Relaxed crystal structures

CdSe2O5 (C2/c), relaxed in r2SCAN+rVV10:
{"group": "C2/c", "cell": {"a": 8.046, "b": 11.328, "c": 5.949, "beta": 120.02}, "sites": [["Cd", "4e", 0, 0.0894, 0.25], ["Se", "8f", 0.1419, 0.3573, 0.1105], ["O", "4e", 0, 0.4139, 0.25], ["O", "8f", 0.1605, 0.0647, 0.6899], ["O", "8f", 0.2037, 0.2207, 0.2283]]}
